Relaxed structures: C2/m CuAl(10-1) on R-3m RbLuS2(10-11)

3 cells of CuAl(10-1) on 4 of RbLuS2(10-11), with [101] along [2-31-1]; the film is strained by +2.7% and −1.0% in the plane and −0.3% along its normal. The learned potential PET-MAD placed the film on the substrate, for up to three pairs of terminations. DFT then relaxed up to 6 Å on each side of the interface, with the rest of the substrate held and the rest of the film rigid, and the same atoms of each slab alone.

The interface (60 Al, 60 Cu, 24 Lu, 24 Rb and 48 S atoms), relaxed in r2SCAN+rVV10:
216
Lattice="5.9229 7.6853 0 -9.8715 7.6853 0 0 0 48" pbc="T T F"
Rb -5.952 4.875 6.829
Rb 1.945 4.875 6.829
S -7.869 7.244 7.784
S -3.979 7.165 7.835
S 0.028 7.244 7.784
S 3.918 7.165 7.835
Lu -0.014 0.789 8.888
Lu -5.912 8.52 8.924
Lu -1.989 8.474 8.888
Lu 1.985 8.52 8.924
S -1.962 2.546 9.614
S 1.962 2.6 9.582
S -3.936 10.232 9.614
S -0.012 10.286 9.582
Rb -3.898 5.046 10.298
Rb -0.052 5.069 10.267
Rb -5.872 12.732 10.298
Rb -2.027 12.754 10.267
S -5.933 7.574 11.311
S -1.964 7.581 11.303
S 1.965 7.574 11.311
S -3.938 15.266 11.303
Lu -1.972 1.569 12.129
Lu -7.898 9.269 12.128
Lu -3.946 9.254 12.129
Lu -0.001 9.269 12.128
S -3.949 3.155 13.042
S 0 3.155 13.042
S -5.923 10.841 13.042
S -1.974 10.841 13.042
Rb -5.923 5.657 13.819
Rb -1.974 5.657 13.819
Rb 1.974 5.657 13.819
Rb -3.949 13.342 13.819
S -7.897 8.158 14.597
S -3.949 8.158 14.597
S 0 8.158 14.597
S 3.949 8.158 14.597
Lu 0 2.067 15.51
Lu -5.923 9.753 15.51
Lu -1.974 9.753 15.51
Lu 1.974 9.753 15.51
S -1.974 3.663 16.424
S 1.974 3.663 16.424
S -3.949 11.348 16.424
S 0 11.348 16.424
Rb -7.897 6.164 17.201
Rb -3.949 6.164 17.201
Rb 0 6.164 17.201
Rb 3.949 6.164 17.201
S 0 0.98 17.979
S -5.923 8.665 17.979
S -1.974 8.665 17.979
S 1.974 8.665 17.979
Lu -1.974 2.575 18.892
Lu 1.974 2.575 18.892
Lu -3.949 10.26 18.892
Lu 0 10.26 18.892
S -3.949 4.17 19.805
S 0 4.17 19.805
S -5.923 11.855 19.805
S -1.974 11.855 19.805
Rb -5.923 6.671 20.583
Rb -1.974 6.671 20.583
Rb 1.974 6.671 20.583
Rb -3.949 14.356 20.583
S -7.897 9.172 21.36
S -3.949 9.172 21.36
S 0 9.172 21.36
S 3.949 9.172 21.36
Lu -5.913 10.765 22.219
Lu -0.017 3.066 22.255
Lu -1.968 10.781 22.26
Lu 1.961 10.764 22.298
S 1.945 4.696 23.115
S -3.947 12.372 23.079
S -5.924 4.677 23.205
S -1.969 4.657 23.246
Rb 3.988 7.275 23.932
Rb -8.008 7.209 23.967
Rb -3.842 7.157 24.008
Rb -0.023 7.195 24.087
S -5.914 9.731 24.644
S -0.019 2.003 24.742
S -1.993 9.647 24.791
S 1.966 9.705 24.78
Lu 1.963 3.569 25.431
Lu -3.96 11.427 25.554
Lu -1.964 3.579 25.678
Lu -0.046 11.36 25.699
S 3.777 5.293 26.234
S -2.042 12.88 26.383
S 0.087 5.081 26.562
S -3.921 5.023 26.665
Rb -5.802 7.42 26.652
Rb 1.737 7.686 27.274
Al -1.943 9.252 27.251
Al -5.882 12.18 28.315
Al -3.911 10.434 28.379
Al 0.02 4.422 28.762
Al -2.8 7.197 28.807
Cu -4.666 4.923 28.89
Al -6.405 9.607 28.957
Cu -1.438 2.41 29.127
Al -0.358 10.54 29.134
Cu -7.888 7.58 29.193
Al -3.509 13.142 29.365
Al 0.908 2.037 29.759
Al -2.369 4.555 29.956
Al -5.6 7.1 30.015
Cu 5.513 7.764 30.025
Cu 2.063 10.375 29.966
Cu -1.112 12.9 29.993
Cu 2.379 3.902 30.168
Al 3.088 8.164 30.17
Cu 3.964 5.864 30.276
Cu -0.892 6.409 30.289
Cu 0.616 8.436 30.274
Cu -2.586 10.972 30.31
Cu -4.186 8.982 30.363
Al 1.493 6.131 30.864
Al -1.723 8.732 30.953
Al -5.061 11.246 31.005
Cu -0.006 4.126 31.245
Cu -3.351 6.66 31.191
Cu -6.673 9.222 31.331
Al -4.902 4.61 31.354
Al -8.172 7.181 31.518
Al -1.453 2.194 31.565
Al 4.89 7.049 32.266
Al 1.582 9.632 32.251
Al -1.689 12.196 32.256
Cu 3.249 4.969 32.471
Cu -0.038 7.531 32.483
Cu -3.292 10.118 32.512
Al 1.655 2.912 32.712
Al -1.64 5.46 32.688
Al -4.913 8.027 32.724
Cu 0.82 5.245 33.4
Cu -2.465 7.78 33.424
Cu -5.756 10.351 33.431
Cu -3.986 5.82 33.523
Al 2.268 7.113 33.493
Al -1.01 9.648 33.54
Cu -0.672 3.283 33.608
Cu -7.276 8.393 33.588
Al -4.318 12.223 33.551
Cu 3.71 8.972 33.711
Cu 0.421 11.537 33.671
Cu -2.879 14.08 33.735
Al 0.22 1.028 34.347
Al -3.07 3.589 34.347
Al -6.361 6.151 34.347
Cu 4.543 6.641 34.655
Cu 1.253 9.203 34.655
Cu -2.038 11.765 34.655
Al 2.982 4.592 34.86
Al -0.309 7.154 34.86
Al -3.599 9.716 34.86
Al 0.222 4.463 35.634
Al -3.068 7.025 35.634
Al -6.359 9.587 35.634
Cu -1.341 2.414 35.839
Cu -4.632 4.976 35.839
Cu -7.922 7.538 35.839
Al 2.98 8.027 36.148
Al -0.311 10.588 36.148
Al -3.601 13.15 36.148
Cu 5.427 7.785 36.713
Cu 2.137 10.347 36.713
Cu -1.154 12.908 36.713
Cu 3.887 5.791 36.899
Cu 0.596 8.353 36.899
Cu -2.694 10.914 36.899
Al 0.934 1.957 37.004
Al -2.357 4.519 37.004
Al -5.647 7.08 37.004
Cu 2.382 3.841 37.126
Cu -0.908 6.402 37.126
Cu -4.199 8.964 37.126
Al 1.569 6.197 37.77
Al -1.721 8.759 37.77
Al -5.012 11.321 37.77
Cu -0.093 4.041 37.945
Cu -3.383 6.603 37.945
Cu -6.673 9.164 37.945
Al -1.675 1.989 38.236
Al -4.965 4.55 38.236
Al -8.256 7.112 38.236
Al 4.762 6.928 38.886
Al 1.471 9.49 38.886
Al -1.819 12.052 38.886
Cu 3.268 4.984 39.379
Cu -0.022 7.545 39.379
Cu -3.313 10.107 39.379
Al 1.706 2.954 39.612
Al -1.585 5.516 39.612
Al -4.875 8.078 39.612
Cu 0.807 5.201 39.933
Cu -2.484 7.763 39.933
Cu -5.774 10.325 39.933
Cu -0.72 3.222 40.198
Cu -4.01 5.783 40.198
Cu -7.301 8.345 40.198
Al 2.208 7.03 40.536
Cu 3.682 8.937 40.465
Al -1.082 9.592 40.536
Cu 0.391 11.499 40.465
Al -4.373 12.153 40.536
Cu -2.899 14.061 40.465
Al 0.177 0.973 40.72
Al -3.113 3.534 40.72
Al -6.404 6.096 40.72
Cu 4.572 6.679 41.213
Cu 1.282 9.241 41.213
Cu -2.009 11.803 41.213

The strained slab of C2/m CuAl(10-1) alone (60 Al and 60 Cu atoms), relaxed in r2SCAN+rVV10:
120
Lattice="5.9229 7.6853 0 -9.8715 7.6853 0 0 0 26.88" pbc="T T F"
Al -2.178 9.361 6.961
Al -4.32 11.019 6.962
Al 3.058 4.609 7.063
Al 0.345 4.501 7.53
Al -3.005 6.99 7.528
Al -6.418 9.565 7.592
Cu -1.276 2.465 7.89
Cu -4.583 5.048 7.868
Cu -7.902 7.593 7.879
Al -0.207 10.709 8.131
Al -3.547 13.307 8.196
Al 3.053 8.145 8.371
Al -2.263 4.596 8.505
Al 0.991 2.033 8.631
Al -5.58 7.165 8.566
Cu 2.178 10.416 8.741
Cu 5.467 7.851 8.783
Cu -1.108 12.981 8.767
Cu 0.64 8.466 8.93
Cu -4.163 9.069 8.914
Cu -2.638 11.04 8.914
Cu 3.942 5.897 8.965
Cu -0.863 6.44 9.038
Cu 2.382 3.846 9.295
Al 1.523 6.184 9.594
Al -1.763 8.709 9.658
Al -5.058 11.305 9.699
Cu -0.044 4.107 9.997
Cu -3.352 6.678 9.987
Cu -6.608 9.231 10.052
Al -1.582 2.147 10.248
Al -4.878 4.665 10.215
Al -8.129 7.239 10.237
Al 4.883 7.079 10.98
Al 1.559 9.641 10.957
Al -1.729 12.188 10.955
Cu 3.295 5.057 11.245
Cu -0.024 7.572 11.19
Cu -3.318 10.123 11.187
Al -1.629 5.481 11.399
Al -4.905 8.046 11.423
Al 1.654 2.907 11.527
Cu 0.825 5.256 12.139
Cu -2.462 7.806 12.137
Al 2.256 7.137 12.232
Al -1.028 9.684 12.246
Cu -5.751 10.379 12.155
Cu -0.699 3.294 12.305
Cu -3.977 5.846 12.288
Cu -7.254 8.4 12.323
Al -4.306 12.24 12.285
Cu 0.407 11.551 12.447
Cu -2.879 14.111 12.446
Cu 3.701 8.992 12.458
Al 0.217 1.051 13.069
Al -3.073 3.613 13.069
Al -6.364 6.175 13.069
Cu 4.54 6.665 13.377
Cu 1.249 9.227 13.377
Cu -2.041 11.789 13.377
Al 2.979 4.616 13.582
Al -0.312 7.178 13.582
Al -3.602 9.739 13.582
Al 0.219 4.487 14.356
Al -3.072 7.048 14.356
Al -6.362 9.61 14.356
Cu -1.345 2.438 14.561
Cu -4.635 5 14.561
Cu -7.926 7.561 14.561
Al 2.977 8.05 14.87
Al -0.314 10.612 14.87
Al -3.604 13.174 14.87
Cu 5.424 7.809 15.435
Cu 2.134 10.37 15.435
Cu -1.157 12.932 15.435
Cu 3.884 5.814 15.621
Cu 0.593 8.376 15.621
Cu -2.697 10.938 15.621
Al 0.93 1.981 15.726
Al -2.36 4.542 15.726
Al -5.65 7.104 15.726
Cu 2.379 3.864 15.848
Cu -0.911 6.426 15.848
Cu -4.202 8.988 15.848
Al 1.566 6.221 16.492
Al -1.724 8.783 16.492
Al -5.015 11.345 16.492
Cu -0.096 4.065 16.667
Cu -3.386 6.626 16.667
Cu -6.677 9.188 16.667
Al -1.678 2.012 16.958
Al -4.968 4.574 16.958
Al -8.259 7.136 16.958
Al 4.759 6.952 17.608
Al 1.468 9.514 17.608
Al -1.822 12.075 17.608
Cu 3.265 5.007 18.101
Cu -0.026 7.569 18.101
Cu -3.316 10.131 18.101
Al 1.702 2.978 18.334
Al -1.588 5.54 18.334
Al -4.879 8.101 18.334
Cu 0.803 5.225 18.655
Cu -2.487 7.786 18.655
Cu -5.778 10.348 18.655
Cu -0.723 3.245 18.92
Cu -4.013 5.807 18.92
Cu -7.304 8.369 18.92
Cu 3.679 8.961 19.187
Cu 0.388 11.523 19.187
Cu -2.902 14.085 19.187
Al 2.205 7.053 19.258
Al -1.086 9.615 19.258
Al -4.376 12.177 19.258
Al 0.174 0.996 19.442
Al -3.116 3.558 19.442
Al -6.407 6.12 19.442
Cu 4.569 6.703 19.935
Cu 1.279 9.264 19.935
Cu -2.012 11.826 19.935

The interface (60 Al, 60 Cu, 24 Lu, 24 Rb and 48 S atoms), relaxed in r2SCAN+rVV10:
216
Lattice="5.9229 7.6853 0 -9.8715 7.6853 0 0 0 48" pbc="T T F"
Rb -5.952 4.875 6.843
Rb 1.945 4.875 6.843
S -7.869 7.244 7.798
S -3.979 7.165 7.848
S 0.028 7.244 7.798
S 3.918 7.165 7.848
Lu -0.014 0.789 8.902
Lu -5.912 8.52 8.938
Lu -1.989 8.474 8.902
Lu 1.985 8.52 8.938
S -1.962 2.546 9.628
S 1.962 2.6 9.596
S -3.936 10.232 9.628
S -0.012 10.286 9.596
Rb -3.898 5.046 10.311
Rb -0.052 5.069 10.28
Rb -5.872 12.732 10.311
Rb -2.027 12.754 10.28
S -5.933 7.574 11.325
S -1.964 7.581 11.317
S 1.965 7.574 11.325
S -3.938 15.266 11.317
Lu -1.972 1.569 12.143
Lu -7.898 9.269 12.142
Lu -3.946 9.254 12.143
Lu -0.001 9.269 12.142
S -3.949 3.155 13.056
S 0 3.155 13.056
S -5.923 10.841 13.056
S -1.974 10.841 13.056
Rb -5.923 5.657 13.833
Rb -1.974 5.657 13.833
Rb 1.974 5.657 13.833
Rb -3.949 13.342 13.833
S -7.897 8.158 14.611
S -3.949 8.158 14.611
S 0 8.158 14.611
S 3.949 8.158 14.611
Lu 0 2.067 15.524
Lu -5.923 9.753 15.524
Lu -1.974 9.753 15.524
Lu 1.974 9.753 15.524
S -1.974 3.663 16.438
S 1.974 3.663 16.438
S -3.949 11.348 16.438
S 0 11.348 16.438
Rb -7.897 6.164 17.215
Rb -3.949 6.164 17.215
Rb 0 6.164 17.215
Rb 3.949 6.164 17.215
S 0 0.98 17.992
S -5.923 8.665 17.992
S -1.974 8.665 17.992
S 1.974 8.665 17.992
Lu -1.974 2.575 18.906
Lu 1.974 2.575 18.906
Lu -3.949 10.26 18.906
Lu 0 10.26 18.906
S -3.949 4.17 19.819
S 0 4.17 19.819
S -5.923 11.855 19.819
S -1.974 11.855 19.819
Rb -5.923 6.671 20.597
Rb -1.974 6.671 20.597
Rb 1.974 6.671 20.597
Rb -3.949 14.356 20.597
S -7.897 9.172 21.374
S -3.949 9.172 21.374
S 0 9.172 21.374
S 3.949 9.172 21.374
Lu -5.937 10.759 22.21
Lu -0.017 3.031 22.296
Lu -3.913 3.055 22.297
Lu -1.962 10.759 22.251
S -5.924 4.738 23.151
S -3.989 12.337 23.164
S -1.936 4.601 23.283
S 2.012 4.634 23.292
Rb -3.747 7.14 23.94
Rb 0.088 7.082 23.893
Rb -8.052 7.161 23.853
S -5.889 9.543 24.497
S -0.031 1.881 24.722
S -1.895 9.673 24.777
S 1.902 9.677 24.773
Rb 4.048 6.968 25.328
Lu -3.95 11.149 25.446
Lu 1.984 3.317 25.54
Lu 0.025 11.4 25.561
Lu -1.972 3.436 25.762
S -2.38 12.986 26.433
S -3.843 5.126 26.531
Rb -5.845 7.412 26.583
S 0.186 4.806 26.777
Rb 0.001 8.051 27.033
S -5.885 11.829 27.018
Al 3.604 8.947 28.464
Al -2.826 13.911 28.531
Cu -0.715 3.285 28.568
Al 0.157 11.238 28.556
Cu -3.929 5.768 28.78
Cu -7.332 8.336 28.977
Al -5.749 10.45 28.993
Al 0.844 5.228 29.144
Al 0.232 1.112 29.409
Al -2.483 7.793 29.528
Cu 1.729 2.946 29.745
Al -2.951 3.619 29.686
Cu -4.888 8.164 29.693
Cu -1.551 5.527 29.784
Al -6.249 6.208 29.771
Cu 3.209 4.937 29.878
Cu 4.807 6.918 29.881
Cu -3.356 10.087 29.855
Cu -0.058 7.444 30.019
Cu 1.492 9.467 29.953
Cu -1.797 12.039 30.116
Al 2.385 7.211 30.422
Al -4.24 12.315 30.506
Al -0.931 9.742 30.627
Cu -5.221 4.114 30.896
Cu -8.523 6.701 30.939
Cu 3.952 9.211 30.942
Al -0.422 3.534 31.076
Al -3.712 6.051 31.197
Al -7.022 8.75 31.255
Al 2.343 3.75 31.921
Al -4.221 8.84 31.916
Al -0.951 6.245 31.978
Cu 3.957 5.842 32.093
Cu 0.702 8.366 32.152
Cu -2.68 10.899 32.178
Al 5.573 7.904 32.32
Al 2.285 10.45 32.385
Al -1.021 13.011 32.417
Al 1.668 6.236 33.146
Cu 3.117 8.112 33.083
Cu -0.193 10.682 33.07
Cu -3.482 13.249 33.054
Cu -1.286 2.397 33.214
Cu -4.592 4.942 33.249
Al -1.618 8.8 33.19
Al -4.936 11.391 33.181
Cu -7.894 7.524 33.276
Cu 0.232 4.367 33.375
Cu -3.071 6.934 33.413
Cu -6.348 9.514 33.427
Al 1.081 2.07 34.024
Al -2.209 4.631 34.024
Al -5.5 7.193 34.024
Cu 2.682 4.141 34.332
Cu -0.609 6.703 34.332
Cu -3.899 9.264 34.332
Al 4.242 6.19 34.537
Al 0.952 8.752 34.537
Al -2.338 11.314 34.537
Al 3.712 8.881 35.311
Al 0.422 11.443 35.311
Al -2.869 14.005 35.311
Cu -0.647 3.245 35.516
Cu -3.938 5.807 35.516
Cu -7.228 8.368 35.516
Al 0.954 5.318 35.825
Al -2.336 7.879 35.825
Al -5.627 10.441 35.825
Cu 1.796 2.994 36.413
Cu -1.495 5.556 36.413
Cu -4.785 8.118 36.413
Cu 3.33 4.981 36.567
Cu 0.039 7.542 36.567
Cu -3.251 10.104 36.567
Al 0.365 1.138 36.686
Al -2.925 3.7 36.686
Al -6.216 6.261 36.686
Cu 4.853 6.955 36.755
Cu 1.562 9.517 36.755
Cu -1.728 12.079 36.755
Al 2.383 7.169 37.425
Al -0.907 9.731 37.425
Al -4.198 12.293 37.425
Cu -1.936 1.566 37.697
Cu -5.227 4.127 37.697
Cu -8.517 6.689 37.697
Al -0.323 3.657 37.912
Al -3.614 6.219 37.912
Al -6.904 8.781 37.912
Al 2.455 3.841 38.605
Al -0.835 6.403 38.605
Al -4.126 8.965 38.605
Cu 3.964 5.806 38.836
Cu 0.674 8.368 38.836
Cu -2.617 10.93 38.836
Al 5.54 7.853 39.31
Al 2.25 10.415 39.31
Al -1.041 12.976 39.31
Cu -1.251 2.46 39.91
Cu -4.541 5.021 39.91
Cu -7.832 7.583 39.91
Cu 3.141 8.152 39.895
Cu -0.15 10.714 39.895
Cu -3.44 13.275 39.895
Cu 0.26 4.414 40.14
Cu -3.03 6.976 40.14
Cu -6.321 9.537 40.14
Al 1.714 6.298 40.274
Al -1.576 8.86 40.274
Al -4.867 11.422 40.274
Al 1.145 2.15 40.473
Al -2.145 4.712 40.473
Al -5.436 7.274 40.473
Cu 2.701 4.167 40.968
Cu -0.589 6.729 40.968
Cu -3.88 9.291 40.968
Al 4.267 6.19 41.233
Al 0.976 8.752 41.233
Al -2.314 11.313 41.233

The strained slab of C2/m CuAl(10-1) alone (60 Al and 60 Cu atoms), relaxed in r2SCAN+rVV10:
120
Lattice="5.9229 7.6853 0 -9.8715 7.6853 0 0 0 25.92" pbc="T T F"
Al 3.671 8.851 6.624
Al 0.382 11.412 6.624
Al -2.91 13.974 6.624
Cu -0.68 3.197 6.864
Cu -3.97 5.758 6.865
Cu -7.261 8.32 6.865
Al 0.87 5.208 7.37
Al -2.42 7.77 7.37
Al -5.711 10.332 7.37
Al 0.305 1.063 7.57
Al -2.985 3.625 7.573
Al -6.276 6.186 7.57
Cu 1.755 2.945 7.732
Cu -1.535 5.506 7.731
Cu -4.826 8.068 7.732
Cu 3.27 4.905 7.931
Cu -0.021 7.467 7.931
Cu -3.311 10.028 7.931
Cu 4.809 6.902 7.996
Cu 1.518 9.463 7.995
Cu -1.772 12.025 7.996
Al 2.401 7.194 8.551
Al -0.889 9.756 8.551
Al -4.18 12.318 8.551
Cu -1.953 1.544 9.033
Cu -5.243 4.105 9.033
Cu -8.534 6.667 9.033
Al -0.438 3.516 9.234
Al -3.731 6.079 9.234
Al -7.02 8.64 9.234
Al 2.34 3.696 9.952
Al -0.951 6.257 9.952
Al -4.241 8.82 9.952
Cu 3.952 5.79 10.176
Cu 0.662 8.352 10.176
Cu -2.629 10.914 10.176
Al 5.553 7.869 10.418
Al 2.262 10.431 10.418
Al -1.028 12.993 10.417
Cu 3.095 8.098 11.127
Cu -0.195 10.66 11.127
Cu -3.486 13.222 11.127
Al 1.658 6.23 11.215
Al -1.632 8.792 11.215
Al -4.923 11.354 11.215
Cu -1.31 2.378 11.301
Cu -4.601 4.94 11.301
Cu -7.891 7.501 11.301
Cu 0.224 4.362 11.446
Cu -3.067 6.924 11.446
Cu -6.357 9.486 11.446
Al 1.075 2.054 12.059
Al -2.216 4.616 12.059
Al -5.506 7.178 12.059
Cu 2.675 4.125 12.366
Cu -0.615 6.687 12.366
Cu -3.906 9.249 12.366
Al 4.236 6.175 12.572
Al 0.946 8.737 12.572
Al -2.345 11.299 12.572
Al 3.706 8.866 13.345
Al 0.415 11.428 13.345
Al -2.875 13.989 13.345
Cu -0.654 3.229 13.55
Cu -3.944 5.791 13.55
Cu -7.235 8.353 13.55
Al 0.948 5.302 13.859
Al -2.343 7.864 13.859
Al -5.633 10.426 13.859
Cu 1.789 2.979 14.448
Cu -1.501 5.541 14.448
Cu -4.792 8.102 14.448
Cu 3.323 4.965 14.601
Cu 0.033 7.527 14.601
Cu -3.258 10.089 14.601
Al 0.359 1.122 14.721
Al -2.932 3.684 14.721
Al -6.222 6.246 14.721
Cu 4.847 6.94 14.789
Cu 1.556 9.502 14.789
Cu -1.734 12.064 14.789
Al 2.377 7.154 15.46
Al -0.914 9.716 15.46
Al -4.204 12.278 15.46
Cu -1.943 1.55 15.731
Cu -5.233 4.112 15.731
Cu -8.524 6.674 15.731
Al -0.33 3.642 15.946
Al -3.62 6.204 15.946
Al -6.911 8.765 15.946
Al 2.449 3.826 16.64
Al -0.842 6.388 16.64
Al -4.132 8.949 16.64
Cu 3.958 5.791 16.87
Cu 0.667 8.353 16.87
Cu -2.623 10.914 16.87
Al 5.534 7.838 17.345
Al 2.244 10.399 17.345
Al -1.047 12.961 17.345
Cu -1.257 2.444 17.945
Cu -4.548 5.006 17.945
Cu -7.838 7.568 17.945
Cu 3.134 8.137 17.93
Cu -0.156 10.698 17.93
Cu -3.447 13.26 17.93
Cu 0.254 4.399 18.175
Cu -3.037 6.96 18.175
Cu -6.327 9.522 18.175
Al 1.708 6.283 18.309
Al -1.583 8.845 18.309
Al -4.873 11.407 18.309
Al 1.139 2.135 18.507
Al -2.152 4.697 18.507
Al -5.442 7.258 18.507
Cu 2.695 4.152 19.003
Cu -0.596 6.714 19.003
Cu -3.886 9.275 19.003
Al 4.26 6.174 19.268
Al 0.97 8.736 19.268
Al -2.321 11.298 19.268

The interface (60 Al, 60 Cu, 24 Lu, 24 Rb and 48 S atoms), relaxed in r2SCAN+rVV10:
216
Lattice="5.9229 7.6853 0 -9.8715 7.6853 0 0 0 48" pbc="T T F"
Rb -5.952 4.875 6.852
Rb 1.945 4.875 6.852
S -7.869 7.244 7.807
S 0.028 7.244 7.807
S -3.979 7.165 7.857
S 3.918 7.165 7.857
Lu -0.014 0.789 8.911
Lu -5.912 8.52 8.947
Lu -1.989 8.474 8.911
Lu 1.985 8.52 8.947
S -1.962 2.546 9.637
S 1.962 2.6 9.605
S -3.936 10.232 9.637
S -0.012 10.286 9.605
Rb -3.898 5.046 10.32
Rb -0.052 5.069 10.289
Rb -5.872 12.732 10.32
Rb -2.027 12.754 10.289
S -5.933 7.574 11.334
S -1.964 7.581 11.326
S 1.965 7.574 11.334
S -3.938 15.266 11.326
Lu -1.972 1.569 12.152
Lu -7.898 9.269 12.15
Lu -3.946 9.254 12.152
Lu -0.001 9.269 12.15
S -3.949 3.155 13.065
S 0 3.155 13.065
S -5.923 10.841 13.065
S -1.974 10.841 13.065
Rb -5.923 5.657 13.842
Rb -1.974 5.657 13.842
Rb 1.974 5.657 13.842
Rb -3.949 13.342 13.842
S -7.897 8.158 14.62
S -3.949 8.158 14.62
S 0 8.158 14.62
S 3.949 8.158 14.62
Lu 0 2.067 15.533
Lu -5.923 9.753 15.533
Lu -1.974 9.753 15.533
Lu 1.974 9.753 15.533
S -1.974 3.663 16.447
S 1.974 3.663 16.447
S -3.949 11.348 16.447
S 0 11.348 16.447
Rb -7.897 6.164 17.224
Rb -3.949 6.164 17.224
Rb 0 6.164 17.224
Rb 3.949 6.164 17.224
S 0 0.98 18.002
S -5.923 8.665 18.002
S -1.974 8.665 18.002
S 1.974 8.665 18.002
Lu -1.974 2.575 18.915
Lu 1.974 2.575 18.915
Lu -3.949 10.26 18.915
Lu 0 10.26 18.915
S -3.949 4.17 19.828
S 0 4.17 19.828
S -5.923 11.855 19.828
S -1.974 11.855 19.828
Rb -5.923 6.671 20.606
Rb -1.974 6.671 20.606
Rb 1.974 6.671 20.606
Rb -3.949 14.356 20.606
S -7.897 9.172 21.383
S -3.949 9.172 21.383
S 0 9.172 21.383
S 3.949 9.172 21.383
Lu -0.027 3.047 22.298
Lu -5.903 10.759 22.274
Lu -1.981 10.772 22.304
Lu 1.98 10.751 22.301
S -5.896 4.649 23.202
S 1.919 4.688 23.23
S -3.95 12.347 23.206
S -1.982 4.561 23.381
Rb -0.256 7.186 23.733
Rb -7.901 7.191 23.906
Rb 4.025 7.191 23.982
Rb -3.879 7.079 24.115
S 0.025 1.882 24.684
S 1.926 9.564 24.681
S -5.859 9.668 24.728
S -2.031 9.651 24.759
Lu 1.972 3.43 25.501
Lu -0.022 11.165 25.613
Lu -3.891 11.351 25.708
Lu -1.994 3.279 25.822
S 3.861 5.156 26.32
S -1.859 12.951 26.269
Rb 1.282 7.087 26.439
S -3.951 4.82 26.765
Rb -5.607 7.474 26.938
S 0.082 4.294 27.1
Cu -1.588 11.777 28.149
Cu 5.029 6.584 28.155
Al 3.52 4.646 28.617
Cu 1.764 9.299 28.57
Al 4.167 8.858 28.725
Al -3.086 9.789 28.703
Al 0.846 11.521 28.765
Cu -0.673 9.588 28.857
Al -2.492 13.973 29.02
Cu -3.942 12.061 29.092
Cu -0.398 3.069 29.213
Cu 1.106 5.039 29.183
Cu 2.722 6.944 29.185
Cu -5.465 10.115 29.241
Cu -2.142 7.601 29.279
Cu -3.67 5.646 29.394
Al 0.294 7.421 29.582
Cu -6.997 8.143 29.622
Al 2.02 2.734 29.923
Cu 0.438 0.712 30.032
Al -1.331 5.291 29.998
Al -4.552 7.877 30.04
Cu -2.854 3.284 30.077
Cu -6.14 5.814 30.117
Al 4.805 6.447 30.516
Al -1.794 11.584 30.526
Al 2.323 8.72 30.795
Al 2.102 6.04 31.298
Al -1.266 8.926 31.253
Al -4.529 11.349 31.283
Cu 0.451 4.089 31.43
Al -1.119 2.059 31.543
Cu -2.816 6.75 31.53
Cu -6.07 9.332 31.547
Al -4.424 4.619 31.605
Al -7.731 7.155 31.761
Cu 1.305 1.798 32.361
Cu -1.966 4.39 32.381
Cu -5.276 6.943 32.389
Al -0.52 6.272 32.494
Cu 5.724 7.553 32.545
Al 2.741 3.678 32.574
Al -3.813 8.82 32.57
Cu 2.444 10.182 32.631
Cu -0.837 12.67 32.555
Cu 4.204 5.55 32.735
Cu 0.889 8.151 32.672
Cu -2.381 10.709 32.76
Al 0.072 10.455 33.345
Al -3.226 13.011 33.347
Al 3.351 7.885 33.358
Cu 1.744 5.804 33.661
Cu -1.547 8.366 33.661
Cu -4.837 10.928 33.661
Al 0.183 3.755 33.867
Al -3.108 6.317 33.867
Al -6.398 8.878 33.867
Al 0.713 1.064 34.641
Al -2.577 3.626 34.641
Al -5.868 6.188 34.641
Cu 5.073 6.7 34.846
Cu 1.782 9.262 34.846
Cu -1.508 11.824 34.846
Al 3.471 4.627 35.154
Al 0.181 7.189 35.154
Al -3.11 9.751 35.154
Cu 2.635 6.946 35.823
Cu -0.655 9.508 35.823
Cu -3.945 12.07 35.823
Cu 1.099 4.967 35.921
Cu -2.191 7.529 35.921
Cu -5.481 10.091 35.921
Al 4.06 8.808 35.958
Al 0.77 11.37 35.958
Al -2.52 13.932 35.958
Cu -0.425 2.993 36.108
Cu -3.715 5.555 36.108
Cu -7.006 8.116 36.108
Al 2.057 2.793 36.742
Al -1.234 5.354 36.742
Al -4.524 7.916 36.742
Cu 0.396 0.636 36.985
Cu -2.895 3.198 36.985
Cu -6.185 5.76 36.985
Al 4.755 6.287 37.27
Al 1.465 8.849 37.27
Al -1.826 11.411 37.27
Al 1.979 6.107 37.987
Al -1.312 8.669 37.987
Al -4.602 11.231 37.987
Cu 0.461 4.136 38.239
Cu -2.829 6.698 38.239
Cu -6.12 9.26 38.239
Al -1.145 2.052 38.584
Al -4.436 4.613 38.584
Al -7.726 7.175 38.584
Cu 1.306 1.818 38.974
Cu -1.984 4.38 38.974
Cu -5.274 6.942 38.974
Cu 5.673 7.482 39.322
Cu 2.383 10.043 39.322
Cu -0.908 12.605 39.322
Cu 4.152 5.509 39.488
Cu 0.862 8.071 39.488
Cu -2.429 10.633 39.488
Al 2.694 3.617 39.668
Al -0.596 6.179 39.668
Al -3.887 8.741 39.668
Al 3.279 7.79 39.918
Al -0.012 10.352 39.918
Al -3.302 12.914 39.918
Cu 1.699 5.739 40.339
Cu -1.592 8.301 40.339
Cu -4.882 10.863 40.339
Al 0.131 3.7 40.724
Al -3.16 6.262 40.724
Al -6.45 8.824 40.724
Al 0.718 1.044 41.199
Al -2.573 3.606 41.199
Al -5.863 6.168 41.199
